Relaxed surfaces of Nd2Ni2Al (Immm)

Miller indices refer to the conventional cell with roughly a = 4.3 Å, b = 5.5 Å, c = 8.6 Å. A slab's termination, or an adsorbate's site, needn't be the most stable one. Unless it was free, the lattice is the bulk crystal's, which may come from another functional.

A (011) slab (2 Al, 4 Nd and 4 Ni atoms), relaxed in RPBE:
10
Lattice="4.2883 0 0 2.1442 5.2052 0 0 0 23.0434" pbc="T T F"
Nd 4.288 5.18 7.705
Ni 4.288 2.098 8.26
Al 2.144 2.967 9.107
Ni 4.288 3.836 10.257
Nd 4.288 0.689 10.579
Nd 2.144 3.039 12.464
Ni 4.288 5.097 12.786
Al 4.288 0.762 13.937
Ni 2.144 1.631 14.784
Nd 4.288 3.754 15.338

A (011) slab with CO added as an adsorbate (4 Al, 1 C, 8 Nd, 8 Ni and 1 O atoms), relaxed in RPBE with the first 10 atoms held:
22
Lattice="2.1442 5.2052 0 -6.4325 5.2052 0 0 0 23.0434" pbc="T T F"
Nd -4.288 5.18 6.455
Nd 0 5.18 6.455
Ni 0 2.098 7.01
Ni -2.144 7.303 7.01
Al -2.144 2.967 7.857
Al -4.288 8.172 7.857
Ni -4.288 3.836 9.007
Ni 0 3.836 9.007
Nd 0 0.689 9.329
Nd -2.144 5.895 9.329
Nd -2.169 3.043 11.227
Nd -4.257 8.212 11.205
Ni -0.003 5.058 11.549
Ni -4.297 5.164 11.541
Al -0.01 0.693 12.654
Al -2.149 5.953 12.685
Ni 0.009 6.837 13.488
Ni -4.307 6.577 13.703
Nd 0.024 3.677 14.087
Nd -4.289 3.675 14.277
C -4.09 7.229 15.299
O -3.645 7.947 16.191

A (011) slab with CO added as an adsorbate (4 Al, 1 C, 8 Nd, 8 Ni and 1 O atoms), relaxed in RPBE with the first 10 atoms held:
22
Lattice="2.1442 5.2052 0 -6.4325 5.2052 0 0 0 23.0434" pbc="T T F"
Nd -4.288 5.18 6.455
Nd 0 5.18 6.455
Ni 0 2.098 7.01
Ni -2.144 7.303 7.01
Al -2.144 2.967 7.857
Al -4.288 8.172 7.857
Ni -4.288 3.836 9.007
Ni 0 3.836 9.007
Nd 0 0.689 9.329
Nd -2.144 5.895 9.329
Nd -4.319 8.191 11.206
Nd -2.183 3.042 11.346
Ni -4.261 5.111 11.423
Ni -0.067 5.158 11.486
Al 0.031 0.681 12.522
Al -2.122 5.974 12.806
Ni -4.288 6.757 13.524
Ni 0.122 6.381 13.725
Nd -4.717 3.961 14.311
Nd 0.134 3.423 14.386
C -0.441 0.506 14.549
O 1.878 4.796 15.523
